Relaxed structures: Fm-3m Cs2PbCl6(111) on P63/mmc BN(0001)

1 cell of Cs2PbCl6(111) on 9 of BN(0001), with [1-10] along [11-20]; the film is strained by +2.3% and +2.3% in the plane and −1.0% along its normal. The learned potential PET-MAD placed the film on the substrate, for up to three pairs of terminations. DFT then relaxed up to 6 Å on each side of the interface, with the rest of the substrate held and the rest of the film rigid, and the same atoms of each slab alone.

The interface (54 B, 24 Cl, 8 Cs, 54 N and 4 Pb atoms), relaxed in r2SCAN+rVV10:
144
Lattice="7.5069 0 0 -3.7534 6.5011 0 0 0 53.76" pbc="T T F"
N 1.268 0.723 6.555
N 3.77 0.723 6.555
N 6.272 0.723 6.555
B 0.017 1.445 6.555
B 2.519 1.445 6.555
B 5.021 1.445 6.555
N 0.016 2.89 6.555
N 2.519 2.89 6.555
N 5.021 2.89 6.555
B -1.234 3.612 6.555
B 1.268 3.612 6.555
B 3.77 3.612 6.555
N -1.235 5.057 6.555
N 1.268 5.057 6.555
N 3.77 5.057 6.555
B -2.486 5.779 6.555
B 0.017 5.779 6.555
B 2.519 5.779 6.555
B 1.242 0.713 9.878
B 3.744 0.713 9.878
B 6.246 0.713 9.878
N -0.01 1.436 9.878
N 2.493 1.436 9.878
N 4.995 1.436 9.878
B -0.01 2.88 9.878
B 2.493 2.88 9.878
B 4.995 2.88 9.878
N -1.261 3.603 9.878
N 1.241 3.603 9.878
N 3.744 3.603 9.878
B -1.261 5.047 9.878
B 1.242 5.047 9.878
B 3.744 5.047 9.878
N -2.512 5.77 9.878
N -0.01 5.77 9.878
N 2.492 5.77 9.878
N 1.251 0.722 13.247
N 3.753 0.722 13.247
N 6.256 0.722 13.247
B 0 1.445 13.247
B 2.502 1.445 13.247
B 5.005 1.445 13.247
N 0 2.889 13.247
N 2.502 2.889 13.247
N 5.005 2.889 13.247
B -1.251 3.612 13.247
B 1.251 3.612 13.247
B 3.753 3.612 13.247
N -1.251 5.056 13.247
N 1.251 5.056 13.247
N 3.753 5.056 13.247
B -2.502 5.779 13.247
B 0 5.779 13.247
B 2.502 5.779 13.247
B 1.251 0.722 16.482
B 3.753 0.722 16.482
B 6.256 0.722 16.482
N 0 1.445 16.482
N 2.502 1.445 16.482
N 5.005 1.445 16.482
B 0 2.889 16.482
B 2.502 2.889 16.482
B 5.005 2.889 16.482
N -1.251 3.612 16.482
N 1.251 3.612 16.482
N 3.753 3.612 16.482
B -1.251 5.056 16.482
B 1.251 5.056 16.482
B 3.753 5.056 16.482
N -2.502 5.779 16.482
N 0 5.779 16.482
N 2.502 5.779 16.482
N 1.261 0.69 19.808
N 3.763 0.691 19.807
N 6.265 0.691 19.807
B 0.01 1.413 19.808
B 2.512 1.413 19.807
B 5.014 1.413 19.807
N 0.009 2.858 19.808
N 2.511 2.858 19.81
N 5.014 2.858 19.807
B -1.242 3.58 19.807
B 1.26 3.58 19.807
B 3.763 3.58 19.807
N -1.241 5.025 19.805
N 1.261 5.025 19.806
N 3.763 5.025 19.807
B -2.493 5.747 19.807
B 0.01 5.747 19.807
B 2.512 5.747 19.807
B 1.256 0.654 23.122
B 3.764 0.654 23.115
B 6.263 0.656 23.127
N 0.008 1.379 23.128
N 2.509 1.379 23.139
N 5.011 1.379 23.119
B 0.004 2.823 23.124
B 2.51 2.824 23.116
B 5.015 2.822 23.126
N -1.244 3.546 23.105
N 1.259 3.546 23.139
N 3.76 3.546 23.139
B -1.244 4.991 23.097
B 1.258 4.995 23.116
B 3.761 4.994 23.124
N -2.495 5.713 23.099
N 0.006 5.713 23.083
N 2.509 5.713 23.118
Cl -1.444 2.612 26.412
Cl 0.49 5.945 26.401
Cl -3.364 5.951 26.411
Cs 2.304 2.664 26.56
Pb 6.063 0.498 27.825
Cl 0.347 1.537 29.327
Cl 4.261 1.527 29.32
Cs -1.445 4.828 29.318
Cl 2.311 4.924 29.32
Cl 2.276 0.405 32.311
Cs 6.059 0.49 32.323
Cl 0.37 3.806 32.316
Cl 4.274 3.757 32.316
Pb -1.446 4.825 33.778
Cl -1.417 2.746 35.246
Cs 2.307 2.657 35.238
Cl -3.261 5.837 35.243
Cl 0.337 5.895 35.245
Cl 0.521 1.59 38.249
Cl 4.124 1.639 38.249
Cl 2.276 4.739 38.245
Cs -1.448 4.824 38.256
Pb 2.308 2.658 39.712
Cs 6.06 0.49 41.171
Cl 2.337 0.579 41.18
Cl 0.492 3.67 41.177
Cl 4.09 3.728 41.178
Cl -1.459 2.568 44.216
Cs 2.304 2.664 44.184
Cl -3.408 5.968 44.221
Cl 0.514 5.957 44.219
Pb 6.058 0.498 45.711
Cs -1.444 4.826 46.987
Cl 4.233 1.544 47.129
Cl 0.363 1.556 47.135
Cl 2.304 4.901 47.138

The strained slab of Fm-3m Cs2PbCl6(111) alone (24 Cl, 8 Cs and 4 Pb atoms), relaxed in r2SCAN+rVV10:
36
Lattice="7.5069 0 0 -3.7534 6.5011 0 0 0 34.56" pbc="T T F"
Cl -1.449 2.563 6.912
Cl -3.362 5.905 6.915
Cl 0.489 5.892 6.914
Cs 2.314 2.618 7.064
Pb 6.066 0.453 8.323
Cl 0.348 1.498 9.827
Cl 4.268 1.481 9.827
Cs -1.438 4.783 9.842
Cl 2.321 4.883 9.828
Cl 2.285 0.359 12.843
Cl 4.283 3.711 12.847
Cl 0.379 3.76 12.848
Cs 6.069 0.445 12.854
Pb -1.437 4.779 14.31
Cs 2.316 2.611 15.769
Cl -1.408 2.701 15.778
Cl -3.252 5.791 15.775
Cl 0.346 5.849 15.777
Cl 0.53 1.544 18.781
Cl 4.133 1.593 18.781
Cl 2.285 4.693 18.776
Cs -1.438 4.779 18.788
Pb 2.317 2.612 20.244
Cs 6.069 0.444 21.703
Cl 2.346 0.533 21.711
Cl 0.501 3.624 21.708
Cl 4.099 3.682 21.71
Cl -1.45 2.522 24.747
Cs 2.313 2.619 24.715
Cl -3.399 5.922 24.753
Cl 0.524 5.911 24.75
Pb 6.067 0.453 26.242
Cs -1.435 4.78 27.518
Cl 0.373 1.51 27.667
Cl 4.242 1.499 27.661
Cl 2.313 4.855 27.669
